Relaxed structures: P4/mmm NbRu(111) on Pbcn MgNb2O6(100)

5 cells of NbRu(111) on 3 of MgNb2O6(100), with [1-21] along [01-1]; the film is strained by +2.4% and −3.4% in the plane and +1.1% along its normal. The learned potential PET-MAD placed the film on the substrate, for up to three pairs of terminations. DFT then relaxed up to 6 Å on each side of the interface, with the rest of the substrate held and the rest of the film rigid, and the same atoms of each slab alone.

The interface (18 Mg, 71 Nb, 108 O and 35 Ru atoms), relaxed in r2SCAN+rVV10:
232
Lattice="5.0143 5.6844 0 -10.0287 5.6844 0 0 0 48" pbc="T T F"
Mg -6.031 4.141 7.438
Mg -1.016 4.141 7.438
Mg -6.031 9.825 7.438
O -1.82 2.431 7.777
O -6.835 8.115 7.777
O -1.82 8.115 7.777
O 0.052 0.307 7.996
O -4.347 3.428 7.955
O 0.667 3.428 7.955
O -4.963 5.991 7.996
O 0.052 5.991 7.996
O -4.347 9.113 7.955
O -7.368 5.32 8.055
O -2.354 5.32 8.055
O 2.66 5.32 8.055
Nb -1.309 1.192 8.945
Nb -6.323 6.877 8.945
Nb -1.309 6.877 8.945
Nb -3.793 4.658 9.119
Nb 1.221 4.658 9.119
Nb -3.793 10.342 9.119
O -7.974 6.492 10.181
O -2.959 6.492 10.181
O 2.055 6.492 10.181
O -5.458 4.962 10.26
O -0.444 4.962 10.26
O -5.458 10.646 10.26
O -0.399 2.15 10.397
O -2.888 3.563 10.437
O 2.126 3.563 10.437
O -5.413 7.834 10.397
O -0.399 7.834 10.397
O -2.888 9.247 10.437
Nb 1.233 1.805 11.628
Nb -6.276 3.886 11.638
Nb -1.262 3.886 11.638
Nb -3.781 7.489 11.628
Nb 1.233 7.489 11.628
Nb -6.276 9.571 11.638
O -2.147 2.243 12.543
O -4.654 3.442 12.543
O 0.36 3.442 12.543
O -7.161 7.927 12.543
O -2.147 7.927 12.543
O -4.654 9.126 12.543
O 0.442 0.645 12.766
O -7.08 5.04 12.766
O -2.065 5.04 12.766
O 2.949 5.04 12.766
O -4.573 6.329 12.766
O 0.442 6.329 12.766
Mg -1.254 0.938 13.887
Mg -3.761 4.747 13.887
Mg 1.254 4.747 13.887
Mg -6.268 6.622 13.887
Mg -1.254 6.622 13.887
Mg -3.761 10.431 13.887
O -5.456 5.04 15.008
O -0.442 5.04 15.008
O -7.963 6.329 15.008
O -2.949 6.329 15.008
O 2.065 6.329 15.008
O -5.456 10.724 15.008
O -0.36 2.243 15.231
O -2.867 3.442 15.231
O 2.147 3.442 15.231
O -5.375 7.927 15.231
O -0.36 7.927 15.231
O -2.867 9.126 15.231
Nb 1.264 1.794 16.143
Nb -6.258 3.89 16.143
Nb -1.244 3.891 16.143
Nb -3.751 7.478 16.143
Nb 1.264 7.478 16.143
Nb -6.258 9.575 16.143
O -2.104 2.14 17.343
O -4.611 3.544 17.343
O 0.403 3.544 17.343
O -7.118 7.825 17.343
O -2.104 7.825 17.343
O -4.611 9.229 17.343
O 0.403 0.702 17.509
O -7.118 4.982 17.509
O -2.104 4.982 17.509
O 2.91 4.982 17.509
O -4.611 6.386 17.509
O 0.403 6.386 17.509
Nb -1.244 1.048 18.709
Nb -3.751 4.636 18.709
Nb 1.263 4.636 18.709
Nb -6.258 6.733 18.709
Nb -1.244 6.733 18.709
Nb -3.751 10.32 18.709
O -5.375 5.085 19.621
O -0.36 5.085 19.621
O -7.882 6.284 19.621
O -2.867 6.284 19.621
O 2.147 6.284 19.621
O -5.375 10.769 19.621
O -0.442 2.198 19.845
O -2.949 3.487 19.845
O 2.065 3.487 19.845
O -5.456 7.882 19.845
O -0.442 7.882 19.845
O -2.949 9.171 19.845
Mg 1.254 1.904 20.965
Mg -6.268 3.78 20.965
Mg -1.254 3.78 20.965
Mg -3.761 7.589 20.965
Mg 1.254 7.589 20.965
Mg -6.268 9.464 20.965
O -2.065 2.197 22.086
O -4.572 3.487 22.086
O 0.442 3.487 22.086
O -7.08 7.882 22.086
O -2.065 7.882 22.086
O -4.573 9.171 22.086
O 0.36 0.6 22.31
O -7.161 5.085 22.31
O -2.147 5.085 22.31
O 2.867 5.085 22.31
O -4.654 6.284 22.31
O 0.36 6.284 22.31
Nb -1.246 1.082 23.248
Nb -3.788 4.64 23.234
Nb 1.219 4.699 23.169
Nb -6.281 6.707 23.204
Nb -1.325 6.705 23.228
Nb -3.791 10.343 23.2
O -5.447 4.963 24.414
O -2.934 6.371 24.422
O -0.353 5.044 24.486
O -7.891 6.34 24.48
O 2.157 6.363 24.468
O -5.363 10.743 24.451
O 2.003 3.562 24.649
O -5.501 7.813 24.628
O -0.44 7.806 24.587
O -3.006 9.183 24.592
O -0.461 2.173 24.69
O -2.915 3.582 24.66
Nb -6.304 9.548 25.644
Nb -6.414 3.85 25.71
Nb 1.234 7.546 25.699
Nb 1.327 1.852 25.767
Nb -1.201 3.922 25.818
Nb -3.841 7.402 25.864
O -4.879 3.339 26.65
O -2.255 7.887 26.767
O -4.752 9.027 26.798
O 0.283 3.373 26.949
O -4.462 6.107 26.916
O -7.207 8.015 26.86
O -2.431 2.64 26.979
O -1.794 5.226 27.014
O 0.54 0.887 27.132
O 3.165 4.838 27.073
O -7.091 4.93 27.07
O 0.898 6.475 27.142
Mg -3.555 4.417 27.507
Mg -3.942 10.53 27.845
Mg 1.348 4.753 27.874
Nb -2.03 6.478 28.745
Nb -6.249 8.939 28.739
Nb 0.432 2.105 28.936
Nb -3.119 1.773 28.951
Nb -6.287 4.799 28.997
Ru -3.902 4.232 30.042
Ru -0.068 5.792 29.98
Ru 3.839 6.186 30.022
Ru -7.158 7.097 30.026
Ru -2.947 8.666 29.981
Nb -4.618 6.748 30.601
Nb 2.002 4.235 30.657
Nb -8.885 5.293 30.72
Nb -1.391 3.561 30.781
Nb -0.546 8.1 30.855
Ru -2.346 6.215 31.619
Ru 1.738 7.364 31.643
Ru 0.574 2.142 31.73
Ru -6.332 4.839 31.74
Ru -5.504 9.183 31.661
Nb 0.048 5.186 32.638
Nb 3.712 6.032 32.604
Nb -7.075 7.243 32.6
Nb -3.769 4.194 32.728
Nb -3.019 8.564 32.654
Ru -8.777 5.403 33.444
Ru -4.698 6.706 33.373
Ru -0.62 7.863 33.453
Ru -1.592 2.976 33.593
Ru 2.32 4.013 33.588
Nb 0.682 2.264 34.456
Nb -6.338 4.537 34.456
Nb -2.327 5.674 34.456
Nb 1.685 6.811 34.456
Nb -5.335 9.085 34.456
Ru -3.974 3.684 35.374
Ru 0.037 4.821 35.374
Ru 4.049 5.958 35.374
Ru -6.983 7.095 35.374
Ru -2.971 8.232 35.374
Nb -1.627 2.886 36.252
Nb 2.385 4.023 36.252
Nb -8.647 5.16 36.252
Nb -4.636 6.297 36.252
Nb -0.624 7.434 36.252
Ru 0.718 2.06 37.244
Ru -6.302 4.333 37.244
Ru -2.291 5.47 37.244
Ru 1.721 6.607 37.244
Ru -5.299 8.881 37.244
Nb -3.971 3.602 38.188
Nb 0.04 4.739 38.188
Nb 4.052 5.876 38.188
Nb -6.98 7.013 38.188
Nb -2.968 8.149 38.188
Ru -1.611 2.765 38.895
Ru 2.4 3.902 38.895
Ru -8.631 5.039 38.895
Ru -4.62 6.176 38.895
Ru -0.608 7.313 38.895
Nb 0.691 2.111 40.05
Nb -6.329 4.385 40.05
Nb -2.318 5.522 40.05
Nb 1.694 6.659 40.05
Nb -5.327 8.932 40.05
Ru -3.961 3.508 40.594
Ru 0.051 4.645 40.594
Ru 4.062 5.782 40.594
Ru -6.97 6.919 40.594
Ru -2.958 8.056 40.594

The strained slab of P4/mmm NbRu(111) alone (35 Nb and 35 Ru atoms), relaxed in r2SCAN+rVV10:
70
Lattice="5.0143 5.6844 0 -10.0287 5.6844 0 0 0 25.6" pbc="T T F"
Nb 0.696 2.832 7.065
Nb -6.513 5.077 7.074
Nb 1.331 7.311 7.064
Nb -2.437 6.208 7.156
Nb -5.616 9.708 7.2
Ru -1.219 1.2 7.786
Ru -3.27 9.079 7.836
Ru -4.222 4.333 7.912
Ru -0.103 5.352 7.949
Ru -7.164 7.69 7.99
Nb -1.857 3.545 8.622
Nb -4.666 6.987 8.625
Nb -1.009 8.081 8.581
Nb 2.41 4.853 8.77
Nb -9.126 5.847 8.762
Ru -6.564 5.17 9.537
Ru 1.46 7.455 9.544
Ru 0.53 2.896 9.566
Ru -2.42 5.932 9.719
Ru -5.461 9.31 9.783
Nb -2.908 8.638 10.509
Nb -1.159 0.826 10.638
Nb -4.372 4.116 10.578
Nb 0.081 5.278 10.561
Nb -7.294 7.454 10.603
Ru -1.815 3.45 11.355
Ru -4.79 6.766 11.391
Ru -8.792 5.368 11.541
Ru 2.292 4.296 11.58
Ru -0.744 7.64 11.567
Nb 0.588 2.388 12.413
Nb -6.432 4.661 12.413
Nb -2.421 5.798 12.413
Nb 1.591 6.935 12.413
Nb -5.429 9.209 12.413
Ru -4.068 3.808 13.332
Ru -0.056 4.945 13.332
Ru 3.955 6.082 13.332
Ru -7.077 7.219 13.332
Ru -3.065 8.356 13.332
Nb -1.721 3.01 14.21
Nb 2.291 4.147 14.21
Nb -8.741 5.284 14.21
Nb -4.729 6.421 14.21
Nb -0.718 7.558 14.21
Ru 0.624 2.184 15.202
Ru -6.396 4.457 15.202
Ru -2.385 5.594 15.202
Ru 1.627 6.731 15.202
Ru -5.393 9.005 15.202
Nb -4.065 3.726 16.146
Nb -0.054 4.863 16.146
Nb 3.958 6 16.146
Nb -7.074 7.137 16.146
Nb -3.062 8.273 16.146
Ru -1.705 2.889 16.853
Ru 2.307 4.026 16.853
Ru -8.725 5.163 16.853
Ru -4.714 6.3 16.853
Ru -0.702 7.437 16.853
Nb 0.597 2.235 18.008
Nb -6.423 4.509 18.008
Nb -2.412 5.646 18.008
Nb 1.6 6.783 18.008
Nb -5.42 9.056 18.008
Ru -4.055 3.632 18.552
Ru -0.043 4.769 18.552
Ru 3.968 5.906 18.552
Ru -7.063 7.043 18.552
Ru -3.052 8.18 18.552

The interface (18 Mg, 71 Nb, 108 O and 35 Ru atoms), relaxed in r2SCAN+rVV10:
232
Lattice="5.0143 5.6844 0 -10.0287 5.6844 0 0 0 46.08" pbc="T T F"
Mg -6.031 4.141 6.558
Mg -1.016 4.141 6.558
Mg -6.031 9.825 6.558
O -1.82 2.431 6.897
O -6.835 8.115 6.897
O -1.82 8.115 6.897
O 0.052 0.307 7.116
O -4.347 3.428 7.075
O 0.667 3.428 7.075
O -4.963 5.991 7.116
O 0.052 5.991 7.116
O -4.347 9.113 7.075
O -7.368 5.32 7.175
O -2.354 5.32 7.175
O 2.66 5.32 7.175
Nb -1.309 1.192 8.064
Nb -6.323 6.877 8.064
Nb -1.309 6.877 8.064
Nb -3.793 4.658 8.239
Nb 1.221 4.658 8.239
Nb -3.793 10.342 8.239
O -7.974 6.492 9.301
O -2.959 6.492 9.301
O 2.055 6.492 9.301
O -5.458 4.962 9.38
O -0.444 4.962 9.38
O -5.458 10.646 9.38
O -0.399 2.15 9.517
O -5.413 7.834 9.517
O -0.399 7.834 9.517
O -2.888 3.563 9.556
O 2.126 3.563 9.556
O -2.888 9.247 9.556
Nb 1.233 1.805 10.748
Nb -3.781 7.489 10.748
Nb 1.233 7.489 10.748
Nb -6.276 3.886 10.758
Nb -1.262 3.886 10.758
Nb -6.276 9.571 10.758
O -2.147 2.243 11.662
O -4.654 3.442 11.662
O 0.36 3.442 11.662
O -7.161 7.927 11.662
O -2.147 7.927 11.662
O -4.654 9.126 11.662
O 0.442 0.645 11.886
O -7.08 5.04 11.886
O -2.065 5.04 11.886
O 2.949 5.04 11.886
O -4.573 6.329 11.886
O 0.442 6.329 11.886
Mg -1.254 0.938 13.007
Mg -3.761 4.747 13.007
Mg 1.254 4.747 13.007
Mg -6.268 6.622 13.007
Mg -1.254 6.622 13.007
Mg -3.761 10.431 13.007
O -5.456 5.04 14.127
O -0.442 5.04 14.127
O -7.963 6.329 14.127
O -2.949 6.329 14.127
O 2.065 6.329 14.127
O -5.456 10.724 14.127
O -0.36 2.243 14.351
O -2.867 3.442 14.351
O 2.147 3.442 14.351
O -5.375 7.927 14.351
O -0.36 7.927 14.351
O -2.867 9.126 14.351
Nb 1.264 1.794 15.263
Nb -6.258 3.89 15.263
Nb -1.244 3.891 15.263
Nb -3.751 7.478 15.263
Nb 1.264 7.478 15.263
Nb -6.258 9.575 15.263
O -2.104 2.14 16.463
O -4.611 3.544 16.463
O 0.403 3.544 16.463
O -7.118 7.825 16.463
O -2.104 7.825 16.463
O -4.611 9.229 16.463
O 0.403 0.702 16.629
O -7.118 4.982 16.629
O -2.104 4.982 16.629
O 2.91 4.982 16.629
O -4.611 6.386 16.629
O 0.403 6.386 16.629
Nb -1.244 1.048 17.829
Nb -3.751 4.636 17.829
Nb 1.263 4.636 17.829
Nb -6.258 6.733 17.829
Nb -1.244 6.733 17.829
Nb -3.751 10.32 17.829
O -5.375 5.085 18.741
O -0.36 5.085 18.741
O -7.882 6.284 18.741
O -2.867 6.284 18.741
O 2.147 6.284 18.741
O -5.375 10.769 18.741
O -0.442 2.198 18.964
O -2.949 3.487 18.964
O 2.065 3.487 18.964
O -5.456 7.882 18.964
O -0.442 7.882 18.964
O -2.949 9.171 18.964
Mg 1.254 1.904 20.085
Mg -6.268 3.78 20.085
Mg -1.254 3.78 20.085
Mg -3.761 7.589 20.085
Mg 1.254 7.589 20.085
Mg -6.268 9.464 20.085
O -2.065 2.197 21.206
O -4.572 3.487 21.206
O 0.442 3.487 21.206
O -7.08 7.882 21.206
O -2.065 7.882 21.206
O -4.573 9.171 21.206
O 0.36 0.6 21.429
O -7.161 5.085 21.429
O -2.147 5.085 21.429
O 2.867 5.085 21.429
O -4.654 6.284 21.429
O 0.36 6.284 21.429
Nb -1.273 1.049 22.347
Nb 1.212 4.657 22.334
Nb -6.267 6.714 22.31
Nb -3.759 10.32 22.323
Nb -3.764 4.607 22.377
Nb -1.274 6.722 22.351
O -2.899 6.364 23.503
O -5.34 10.77 23.531
O -5.412 4.909 23.562
O -0.379 5.001 23.62
O -7.867 6.334 23.592
O 2.153 6.317 23.612
O -5.453 7.92 23.586
O -0.42 2.143 23.731
O 2.036 3.51 23.667
O -2.873 3.585 23.739
O -2.848 9.259 23.693
O -0.395 7.704 23.849
Nb -6.288 9.574 24.731
Nb 1.215 1.737 24.843
Nb -3.794 7.534 24.81
Nb -6.197 3.68 24.906
Nb -1.314 3.921 24.993
Nb 1.332 7.275 25.139
O -4.644 9.162 25.643
O -4.763 6.39 25.74
O -7.225 8.036 25.749
O -2.091 2.239 25.786
O -2.254 7.878 25.848
O -4.549 3.262 25.868
O 0.336 3.407 25.864
O 3.23 4.96 26.112
O -9.229 6.412 26.332
O -2.048 4.951 26.358
O 0.867 6.179 26.539
O -6.663 4.584 26.561
Mg -4.128 5.001 26.787
Mg -3.646 10.263 26.9
Mg 1.994 3.642 27.021
Ru -0.43 3.425 28.092
Ru 3.921 5.187 28.155
Ru -6.772 6.652 28.196
Ru -3.116 7.646 28.246
Ru -3.675 2.96 28.401
Nb 1.254 6.048 28.625
Nb 0.645 1.324 28.683
Nb -6.279 3.85 28.677
Nb -2.105 5.213 28.708
Nb -5.399 8.524 28.869
Ru -4.551 5.52 29.634
Ru 2.136 3.449 29.719
Ru -3.628 10.31 29.739
Ru -1.707 1.887 29.822
Ru -0.676 7.023 29.829
Nb -0.253 4.068 30.648
Nb -6.913 6.538 30.601
Nb -3.8 3.199 30.736
Nb 3.875 5.314 30.686
Nb -3.145 7.707 30.676
Ru 0.679 1.404 31.429
Ru -6.33 3.808 31.431
Ru 1.531 5.99 31.508
Ru -5.458 8.613 31.632
Ru -2.395 5.301 31.661
Nb -1.678 2.378 32.513
Nb 2.083 3.521 32.48
Nb -4.847 5.873 32.471
Nb -0.64 7.094 32.505
Nb -3.621 10.441 32.502
Ru -4.111 3.346 33.408
Ru -0.099 4.483 33.408
Ru 3.912 5.62 33.408
Ru -7.119 6.757 33.408
Ru -3.108 7.894 33.408
Nb 0.546 1.925 34.326
Nb -6.474 4.199 34.326
Nb -2.463 5.336 34.326
Nb 1.548 6.473 34.326
Nb -5.472 8.747 34.326
Ru -1.8 2.764 35.287
Ru 2.212 3.9 35.287
Ru -8.82 5.037 35.287
Ru -4.808 6.174 35.287
Ru -0.797 7.311 35.287
Nb -4.149 3.551 36.164
Nb -0.138 4.688 36.164
Nb 3.874 5.825 36.164
Nb -7.158 6.962 36.164
Nb -3.146 8.098 36.164
Ru 0.506 2.15 37.112
Ru -6.514 4.424 37.112
Ru -2.502 5.561 37.112
Ru 1.509 6.698 37.112
Ru -5.511 8.971 37.112
Nb -1.841 2.917 38.148
Nb 2.171 4.053 38.148
Nb -8.861 5.19 38.148
Nb -4.849 6.327 38.148
Nb -0.838 7.464 38.148
Ru -4.181 3.687 38.812
Ru -0.17 4.824 38.812
Ru 3.842 5.961 38.812
Ru -7.19 7.098 38.812
Ru -3.178 8.235 38.812
Nb 0.502 2.115 39.619
Nb -6.518 4.388 39.619
Nb -2.506 5.525 39.619
Nb 1.505 6.662 39.619
Nb -5.515 8.936 39.619

The strained slab of P4/mmm NbRu(111) alone (35 Nb and 35 Ru atoms), relaxed in r2SCAN+rVV10:
70
Lattice="5.0143 5.6844 0 -10.0287 5.6844 0 0 0 25.6" pbc="T T F"
Ru -3.998 2.855 7.141
Ru 0.388 4.005 7.182
Ru 3.91 5.149 7.226
Ru -6.567 6.257 7.215
Ru -3.136 7.032 7.16
Nb 0.822 1.361 7.701
Nb -2.128 4.738 7.707
Nb -5.198 8.438 7.749
Nb 1.644 6.179 7.757
Nb -1.526 9.27 7.756
Ru -1.527 2.21 8.641
Ru 2.496 3.072 8.617
Ru -4.573 5.257 8.658
Ru -0.697 6.779 8.699
Ru -3.624 10.287 8.743
Nb -3.972 2.965 9.578
Nb 0.242 4.165 9.569
Nb 3.906 5.296 9.592
Nb -6.699 6.429 9.611
Nb -3.187 7.364 9.6
Ru 0.778 1.376 10.327
Ru -2.206 4.749 10.345
Ru -1.344 9.287 10.371
Ru 1.665 6.261 10.585
Ru -5.321 8.597 10.591
Nb -1.489 2.378 11.429
Nb 2.26 3.473 11.428
Nb -0.787 6.881 11.429
Nb -3.55 10.394 11.435
Nb -4.612 5.687 11.457
Ru -4.005 3.256 12.342
Ru 0.007 4.393 12.342
Ru 4.018 5.53 12.342
Ru -7.013 6.666 12.342
Ru -3.002 7.803 12.342
Nb 0.651 1.835 13.261
Nb -6.369 4.109 13.261
Nb -2.357 5.246 13.261
Nb 1.654 6.383 13.261
Nb -5.366 8.656 13.261
Ru -1.694 2.673 14.222
Ru 2.317 3.81 14.222
Ru -8.714 4.947 14.222
Ru -4.703 6.084 14.222
Ru -0.691 7.221 14.222
Nb -4.043 3.461 15.098
Nb -0.032 4.598 15.098
Nb 3.979 5.734 15.098
Nb -7.052 6.871 15.098
Nb -3.041 8.008 15.098
Ru 0.612 2.06 16.047
Ru -6.408 4.334 16.047
Ru -2.397 5.47 16.047
Ru 1.615 6.607 16.047
Ru -5.405 8.881 16.047
Nb -1.735 2.826 17.082
Nb 2.276 3.963 17.082
Nb -8.755 5.1 17.082
Nb -4.744 6.237 17.082
Nb -0.732 7.374 17.082
Ru -4.075 3.597 17.746
Ru -0.064 4.734 17.746
Ru 3.948 5.871 17.746
Ru -7.084 7.008 17.746
Ru -3.073 8.145 17.746
Nb 0.608 2.024 18.553
Nb -6.412 4.298 18.553
Nb -2.401 5.435 18.553
Nb 1.611 6.572 18.553
Nb -5.409 8.846 18.553
